Relaxed structures: Im-3m V(100) on I4/mmm Hf3Te2(001)

8 cells of V(100) on 5 of Hf3Te2(001), with [011] along [2-10]; the film is strained by −2.3% and −2.3% in the plane and +2.5% along its normal. The learned potential PET-MAD placed the film on the substrate, for up to three pairs of terminations. DFT then relaxed up to 6 Å on each side of the interface, with the rest of the substrate held and the rest of the film rigid, and the same atoms of each slab alone.

The interface (Hf30Te20V64), relaxed in r2SCAN+rVV10:
114
Lattice="3.6801 7.3601 0 -7.3601 3.6801 0 0 0 40.96" pbc="T T F"
Te -1.835 1.838 6.641
Te -5.515 5.519 6.641
Te -1.835 5.519 6.641
Te 1.845 5.519 6.641
Te -1.835 9.198 6.641
Hf -7.358 3.678 7.963
Hf -3.678 3.678 7.963
Hf 0.002 3.678 7.963
Hf -3.678 7.358 7.963
Hf 0.002 7.358 7.963
Hf -1.838 1.838 9.647
Hf -5.518 5.518 9.647
Hf -1.838 5.518 9.647
Hf 1.842 5.518 9.647
Hf -1.838 9.198 9.647
Hf 0 0 11.347
Hf -3.68 3.68 11.347
Hf 0 3.68 11.347
Hf -3.68 7.36 11.347
Hf 0 7.36 11.347
Te -1.84 1.84 12.662
Te -5.52 5.52 12.662
Te -1.84 5.52 12.662
Te 1.84 5.52 12.662
Te -1.84 9.2 12.662
Te 0 0 15.745
Te -3.68 3.68 15.745
Te 0 3.68 15.745
Te -3.68 7.36 15.745
Te 0 7.36 15.745
Hf -1.84 1.84 17.059
Hf -5.52 5.52 17.059
Hf -1.84 5.52 17.059
Hf 1.84 5.52 17.059
Hf -1.84 9.2 17.059
Hf -7.337 3.669 18.743
Hf -3.691 3.657 18.743
Hf -3.669 7.383 18.743
Hf -0.022 7.371 18.743
Hf 0 3.68 18.801
Hf -1.83 1.862 20.44
Hf -5.542 5.53 20.44
Hf -1.818 5.51 20.44
Hf 1.83 5.498 20.44
Hf -1.84 9.2 20.52
Te -0.026 0.037 21.684
Te -3.643 3.706 21.684
Te -3.717 7.334 21.684
Te 0.026 7.323 21.684
Te 0 3.68 22.026
V -0.8 1.601 23.806
V -2.08 4.481 23.804
V 0.799 5.76 23.805
V -5.281 6.561 23.805
V -5.041 3.79 23.895
V -2.319 7.25 23.895
V 0.11 8.722 23.895
V -3.791 9.681 23.897
V 0.001 3.681 25.211
V -3.679 5.521 25.335
V 1.841 7.361 25.335
V -2.73 2.807 25.407
V -6.484 4.631 25.408
V -0.873 6.411 25.408
V -4.629 8.235 25.408
V -1.839 9.2 25.404
V -0.854 1.827 26.847
V -1.851 4.537 26.847
V 0.858 5.534 26.848
V -5.505 6.505 26.847
V -4.643 3.707 26.918
V -2.714 7.335 26.918
V 0.028 8.326 26.918
V -3.704 10.077 26.919
V -2.74 2.762 28.405
V 0.001 3.681 28.401
V -6.439 4.62 28.405
V -3.678 5.521 28.423
V -0.917 6.423 28.405
V 1.842 7.362 28.423
V -4.617 8.28 28.404
V -1.838 9.201 28.46
V -0.92 1.841 29.897
V -4.6 3.681 29.897
V -1.84 4.601 29.897
V 0.92 5.521 29.897
V -5.52 6.441 29.897
V -2.76 7.362 29.897
V 0 8.281 29.897
V -3.68 10.121 29.897
V -2.762 2.761 31.454
V -0.002 3.681 31.454
V -6.442 4.601 31.454
V -3.682 5.521 31.454
V -0.922 6.441 31.454
V 1.838 7.361 31.454
V -4.602 8.281 31.454
V -1.842 9.201 31.454
V -0.922 1.839 32.975
V -4.602 3.679 32.975
V -1.842 4.599 32.975
V 0.918 5.519 32.975
V -5.522 6.439 32.975
V -2.762 7.359 32.975
V -0.002 8.279 32.975
V -3.682 10.119 32.975
V -2.766 2.758 34.366
V -0.006 3.678 34.366
V -6.446 4.598 34.366
V -3.686 5.518 34.366
V -0.926 6.438 34.366
V 1.834 7.358 34.366
V -4.606 8.278 34.366
V -1.846 9.198 34.366

The strained slab of Im-3m V(100) alone (V64), relaxed in r2SCAN+rVV10:
64
Lattice="3.6801 7.3601 0 -7.3601 3.6801 0 0 0 24" pbc="T T F"
V -0.922 1.834 6.856
V -4.602 3.674 6.856
V -1.842 4.595 6.856
V 0.918 5.514 6.856
V -5.522 6.434 6.856
V -2.762 7.354 6.856
V -0.002 8.274 6.856
V -3.682 10.115 6.856
V -2.758 2.757 8.212
V 0.002 3.677 8.212
V -6.438 4.597 8.212
V -3.678 5.517 8.212
V -0.918 6.437 8.212
V 1.842 7.357 8.212
V -4.598 8.277 8.212
V -1.838 9.197 8.212
V -0.916 1.838 9.734
V -4.596 3.678 9.734
V -1.836 4.598 9.734
V 0.924 5.518 9.734
V -5.516 6.438 9.734
V -2.756 7.358 9.734
V 0.004 8.278 9.734
V -3.676 10.118 9.734
V -2.754 2.759 11.286
V 0.006 3.679 11.286
V -6.434 4.599 11.286
V -3.674 5.519 11.286
V -0.914 6.439 11.286
V 1.846 7.359 11.286
V -4.594 8.279 11.286
V -1.834 9.199 11.286
V -0.914 1.839 12.741
V -4.594 3.679 12.741
V -1.834 4.599 12.741
V 0.926 5.519 12.741
V -5.514 6.439 12.741
V -2.754 7.359 12.741
V 0.006 8.279 12.741
V -3.674 10.119 12.741
V -2.755 2.759 14.298
V 0.005 3.679 14.298
V -6.435 4.599 14.298
V -3.675 5.519 14.298
V -0.915 6.439 14.298
V 1.845 7.359 14.298
V -4.595 8.279 14.298
V -1.835 9.199 14.298
V -0.916 1.837 15.819
V -4.596 3.677 15.819
V -1.836 4.597 15.819
V 0.924 5.517 15.819
V -5.516 6.437 15.819
V -2.756 7.357 15.819
V 0.004 8.277 15.819
V -3.676 10.117 15.819
V -2.76 2.756 17.21
V 0 3.676 17.21
V -6.44 4.596 17.21
V -3.68 5.516 17.21
V -0.92 6.436 17.21
V 1.841 7.356 17.21
V -4.6 8.276 17.21
V -1.84 9.196 17.21
